Relaxed structures: Fm-3m KCl(100) on Fm-3m HfO2(111)

3 cells of KCl(100) on 5 of HfO2(111), with [001] along [1-21]; the film is strained by −1.1% and −4.9% in the plane and +0.8% along its normal. The learned potential PET-MAD placed the film on the substrate, for up to three pairs of terminations. DFT then relaxed up to 6 Å on each side of the interface, with the rest of the substrate held and the rest of the film rigid, and the same atoms of each slab alone.

The interface (18 Cl, 35 Hf, 18 K and 70 O atoms), relaxed in r2SCAN+rVV10:
141
Lattice="0 6.1702 0 -8.9059 -3.0851 0 0 0 51.2" pbc="T T F"
O -8.904 -1.029 6.821
O -5.342 -1.029 6.821
O -7.123 2.056 6.821
O -3.56 2.056 6.821
O -1.779 5.142 6.821
Hf -7.128 -0.006 7.619
Hf -3.565 -0.006 7.619
Hf -5.346 3.079 7.619
Hf -1.784 3.079 7.619
Hf -0.003 6.164 7.619
O -7.124 -2.058 8.351
O -8.905 1.027 8.351
O -5.343 1.027 8.351
O -1.78 1.027 8.351
O -3.561 4.112 8.351
O -7.125 -0.002 9.753
O -3.562 -0.002 9.753
O -5.343 3.083 9.753
O -1.781 3.083 9.753
O 0 6.168 9.753
Hf -7.131 -2.059 10.495
Hf -5.35 1.026 10.495
Hf -1.787 1.026 10.495
Hf -3.569 4.111 10.495
Hf -0.006 4.111 10.495
O -5.344 -1.03 11.223
O -7.125 2.055 11.223
O -3.563 2.055 11.223
O 0 2.055 11.223
O -1.782 5.14 11.223
O -7.125 -2.057 12.69
O -5.343 1.028 12.69
O -1.781 1.028 12.69
O -3.562 4.114 12.69
O 0 4.114 12.69
Hf -5.343 -1.028 13.417
Hf -7.125 2.057 13.417
Hf -3.562 2.057 13.417
Hf 0 2.057 13.417
Hf -1.781 5.142 13.417
O -7.125 0 14.145
O -3.562 0 14.145
O 0 0 14.145
O -5.343 3.085 14.145
O -1.781 3.085 14.145
O -5.343 -1.028 15.599
O -7.125 2.057 15.599
O -3.562 2.057 15.599
O 0 2.057 15.599
O -1.781 5.142 15.599
Hf -7.125 0 16.326
Hf -3.562 0 16.326
Hf 0 0 16.326
Hf -5.343 3.085 16.326
Hf -1.781 3.085 16.326
O -7.125 -2.057 17.053
O -5.343 1.028 17.053
O -1.781 1.028 17.053
O -3.562 4.114 17.053
O 0 4.114 17.053
O -7.125 0 18.508
O -3.562 0 18.508
O 0 0 18.508
O -5.343 3.085 18.508
O -1.781 3.085 18.508
Hf -7.125 -2.057 19.235
Hf -5.343 1.028 19.235
Hf -1.781 1.028 19.235
Hf -3.562 4.114 19.235
Hf 0 4.114 19.235
O -5.343 -1.028 19.962
O -7.125 2.057 19.962
O -3.562 2.057 19.962
O 0 2.057 19.962
O -1.781 5.142 19.962
O -7.179 -1.963 21.44
O -5.344 0.937 21.378
O -3.509 4.208 21.44
O -1.755 0.993 21.451
O -0.026 4.079 21.452
Hf -0.008 2.06 22.138
Hf -1.774 5.145 22.138
Hf -5.343 -1.053 22.172
Hf -7.058 2.063 22.166
Hf -3.629 2.063 22.166
O -5.343 3.062 22.549
O -8.832 3.039 22.91
O -1.858 3.037 22.908
O -7.065 0.086 23.001
O -3.622 0.087 23.002
O -0.007 2.075 24.262
O -1.778 5.155 24.263
O -5.342 -1.283 24.353
O -6.938 2.213 24.41
O -3.748 2.213 24.412
Hf -8.868 -3.06 24.964
Hf -1.822 3.108 24.963
Hf -7.145 -0.001 25.081
Hf -3.545 -0.004 25.083
Hf -5.345 3.127 25.459
O -8.865 1.089 25.756
O -1.819 1.084 25.755
O -5.345 0.794 25.935
O -7.28 -1.95 25.99
O -3.409 4.218 25.994
Cl -5.356 3.045 28.101
K -5.36 -0.02 28.581
K -8.374 3.203 28.603
K -2.346 3.211 28.606
Cl -8.281 0.095 28.864
Cl -2.441 0.103 28.861
Cl -5.37 0.015 31.788
Cl -8.31 3.138 31.809
K -5.37 3.099 31.808
Cl -2.431 3.142 31.809
K -8.355 0.052 31.86
K -2.385 0.055 31.858
Cl -8.341 0.038 34.96
K -5.372 0.038 34.96
Cl -2.404 0.038 34.96
K -8.341 3.123 34.96
Cl -5.372 3.123 34.96
K -2.404 3.123 34.96
K -8.341 0.038 38.105
Cl -5.372 0.038 38.105
K -2.404 0.038 38.105
Cl -8.341 3.123 38.105
K -5.372 3.123 38.105
Cl -2.404 3.123 38.105
Cl -8.333 0.043 41.248
K -5.364 0.045 41.248
Cl -2.396 0.043 41.248
K -8.333 3.13 41.248
Cl -5.364 3.128 41.248
K -2.396 3.13 41.248
K -8.338 0.043 44.365
Cl -5.369 0.043 44.389
K -2.401 0.043 44.365
Cl -8.338 3.128 44.389
K -5.37 3.128 44.365
Cl -2.401 3.128 44.389

The strained slab of Fm-3m KCl(100) alone (18 Cl and 18 K atoms), relaxed in r2SCAN+rVV10:
36
Lattice="0 6.1702 0 -8.9059 -3.0851 0 0 0 28.8" pbc="T T F"
Cl -8.346 0.039 6.544
Cl -2.407 0.035 6.55
Cl -5.378 3.119 6.544
K -5.374 0.04 6.575
K -8.346 3.126 6.568
K -2.409 3.122 6.573
K -8.347 0.035 9.685
Cl -5.378 0.033 9.685
K -2.409 0.038 9.69
Cl -8.348 3.119 9.685
K -5.38 3.119 9.682
Cl -2.413 3.122 9.687
Cl -8.352 0.03 12.827
K -5.383 0.03 12.827
Cl -2.414 0.031 12.827
K -8.352 3.116 12.827
Cl -5.383 3.116 12.827
K -2.414 3.116 12.827
K -8.352 0.03 15.971
Cl -5.383 0.03 15.971
K -2.414 0.031 15.971
Cl -8.352 3.116 15.971
K -5.383 3.116 15.971
Cl -2.414 3.116 15.971
Cl -8.344 0.035 19.115
K -5.375 0.038 19.114
Cl -2.406 0.035 19.115
K -8.344 3.123 19.114
Cl -5.375 3.12 19.115
K -2.406 3.123 19.114
K -8.349 0.035 22.231
K -2.412 0.035 22.231
K -5.38 3.12 22.231
Cl -5.38 0.035 22.256
Cl -8.349 3.12 22.256
Cl -2.411 3.12 22.256
